Relaxed surfaces of Ca2Cu3 (Cmcm)

Miller indices refer to the conventional cell with roughly a = 4.0 Å, b = 25.4 Å, c = 4.2 Å. A slab's termination, or an adsorbate's site, needn't be the most stable one. Unless it was free, the lattice is the bulk crystal's, which may come from another functional.

A (010) slab (4 Ca and 6 Cu atoms), relaxed in r2SCAN:
10
Lattice="3.9997 0 0 0 4.1603 0 0 0 25.2775" pbc="T T F"
Ca 0 3.12 7.508
Cu 2 1.04 8.48
Cu 2 3.12 9.654
Ca 0 1.04 10.87
Cu 2 3.12 12.047
Cu 2 1.04 13.231
Ca 0 3.12 14.408
Cu 2 1.04 15.623
Cu 2 3.12 16.798
Ca 0 1.04 17.77

A (010) slab with Cl added as an adsorbate (16 Ca, 1 Cl and 24 Cu atoms), relaxed in r2SCAN with the first 20 atoms held:
41
Lattice="0 8.3206 0 -7.9994 -4.1603 0 0 0 25.2775" pbc="T T F"
Ca -4 -1.04 6.258
Ca -4 3.12 6.258
Ca 0 3.12 6.258
Ca 0 7.281 6.258
Cu -6 -3.12 7.23
Cu -6 1.04 7.23
Cu -2 1.04 7.23
Cu -2 5.2 7.23
Cu -6 -1.04 8.404
Cu -2 -1.04 8.404
Cu -6 3.12 8.404
Cu -2 3.12 8.404
Ca -4 1.04 9.62
Ca 0 1.04 9.62
Ca -4 5.2 9.62
Ca 0 5.2 9.62
Cu -6 -1.04 10.797
Cu -2 -1.04 10.797
Cu -6 3.12 10.797
Cu -2 3.12 10.797
Cu -5.996 -3.118 11.989
Cu -5.996 1.038 11.989
Cu -2.004 1.038 11.989
Cu -2.004 5.202 11.989
Ca -4 -1.04 13.149
Ca -7.983 3.12 13.158
Ca -4 3.12 13.181
Ca -0.016 3.12 13.158
Cu -5.957 1.077 14.383
Cu -2.042 1.077 14.383
Cu -5.957 5.164 14.383
Cu -2.042 5.164 14.383
Cu -6.068 -1.04 15.418
Cu -1.932 7.281 15.418
Cu -5.949 3.12 15.604
Cu -2.05 3.12 15.604
Ca 0 1.04 16.463
Ca 0 5.2 16.463
Ca -4 0.922 16.652
Ca -4 5.319 16.652
Cl -4 -1.04 18.525

A (010) slab with Cl added as an adsorbate (16 Ca, 1 Cl and 24 Cu atoms), relaxed in r2SCAN with the first 20 atoms held:
41
Lattice="0 8.3206 0 -7.9994 -4.1603 0 0 0 25.2775" pbc="T T F"
Ca -4 -1.04 6.258
Ca -4 3.12 6.258
Ca 0 3.12 6.258
Ca 0 7.281 6.258
Cu -6 -3.12 7.23
Cu -6 1.04 7.23
Cu -2 1.04 7.23
Cu -2 5.2 7.23
Cu -6 -1.04 8.404
Cu -2 -1.04 8.404
Cu -6 3.12 8.404
Cu -2 3.12 8.404
Ca -4 1.04 9.62
Ca 0 1.04 9.62
Ca -4 5.2 9.62
Ca 0 5.2 9.62
Cu -6 -1.04 10.797
Cu -2 -1.04 10.797
Cu -6 3.12 10.797
Cu -2 3.12 10.797
Cu -6 -3.119 11.957
Cu -6 1.039 11.957
Cu -2 1.04 12.011
Cu -2 5.2 12.011
Ca -3.985 -1.04 13.151
Ca -3.991 3.12 13.176
Ca -0.015 3.12 13.151
Ca -0.008 7.281 13.176
Cu -6 1.105 14.337
Cu -6 5.135 14.337
Cu -2 1.04 14.427
Cu -2 5.2 14.427
Cu -6 -1.04 15.287
Cu -6 3.12 15.594
Cu -2.024 3.12 15.594
Cu -1.976 7.281 15.594
Ca -7.941 -3.062 16.561
Ca -7.941 0.981 16.561
Ca -4.058 0.981 16.561
Ca -4.058 5.259 16.561
Cl -6 -1.04 18.012

A (010) slab with Cl added as an adsorbate (16 Ca, 1 Cl and 24 Cu atoms), relaxed in r2SCAN with the first 20 atoms held:
41
Lattice="0 8.3206 0 -7.9994 -4.1603 0 0 0 25.2775" pbc="T T F"
Ca -4 -1.04 6.258
Ca -4 3.12 6.258
Ca 0 3.12 6.258
Ca 0 7.281 6.258
Cu -6 -3.12 7.23
Cu -6 1.04 7.23
Cu -2 1.04 7.23
Cu -2 5.2 7.23
Cu -6 -1.04 8.404
Cu -2 -1.04 8.404
Cu -6 3.12 8.404
Cu -2 3.12 8.404
Ca -4 1.04 9.62
Ca 0 1.04 9.62
Ca -4 5.2 9.62
Ca 0 5.2 9.62
Cu -6 -1.04 10.797
Cu -2 -1.04 10.797
Cu -6 3.12 10.797
Cu -2 3.12 10.797
Cu -6.005 -3.12 11.99
Cu -6.004 1.04 11.988
Cu -1.994 1.04 11.99
Cu -1.996 5.2 11.988
Ca -4 -1.04 13.154
Ca -4 3.12 13.154
Ca 0 3.123 13.172
Ca 0 7.278 13.172
Cu -6 -3.12 14.383
Cu -5.996 1.04 14.377
Cu -1.999 1.04 14.383
Cu -2.003 5.2 14.377
Cu -2.032 -1.053 15.512
Cu -5.967 -1.028 15.512
Cu -5.967 3.108 15.512
Cu -2.032 3.133 15.512
Ca -3.973 1.04 16.538
Ca -4.026 5.2 16.538
Ca 0 5.2 16.536
Ca 0 1.04 16.627
Cl 0 1.04 19.139

A (010) slab with OH added as an adsorbate (16 Ca, 24 Cu, 1 H and 1 O atoms), relaxed in r2SCAN with the first 20 atoms held:
42
Lattice="0 8.3206 0 -7.9994 -4.1603 0 0 0 25.2775" pbc="T T F"
Ca -4 -1.04 6.258
Ca -4 3.12 6.258
Ca 0 3.12 6.258
Ca 0 7.281 6.258
Cu -6 -3.12 7.23
Cu -6 1.04 7.23
Cu -2 1.04 7.23
Cu -2 5.2 7.23
Cu -6 -1.04 8.404
Cu -2 -1.04 8.404
Cu -6 3.12 8.404
Cu -2 3.12 8.404
Ca -4 1.04 9.62
Ca 0 1.04 9.62
Ca -4 5.2 9.62
Ca 0 5.2 9.62
Cu -6 -1.04 10.797
Cu -2 -1.04 10.797
Cu -6 3.12 10.797
Cu -2 3.12 10.797
Cu -5.99 1.036 11.993
Cu -2.01 1.036 11.993
Cu -5.99 5.204 11.993
Cu -2.01 5.204 11.993
Ca -4.001 -1.04 13.145
Ca -7.971 3.12 13.15
Ca -4 3.12 13.182
Ca -0.028 3.12 13.151
Cu -5.936 1.088 14.39
Cu -2.065 1.088 14.39
Cu -5.936 5.152 14.39
Cu -2.065 5.152 14.39
Cu -6.105 -1.04 15.378
Cu -1.899 7.281 15.376
Cu -5.924 3.12 15.632
Cu -2.077 3.12 15.631
Ca -0.002 1.039 16.445
Ca -0.002 5.201 16.445
Ca -4.001 0.803 16.703
Ca -4.001 5.438 16.703
O -4.019 -1.04 17.996
H -4.076 -1.04 18.955
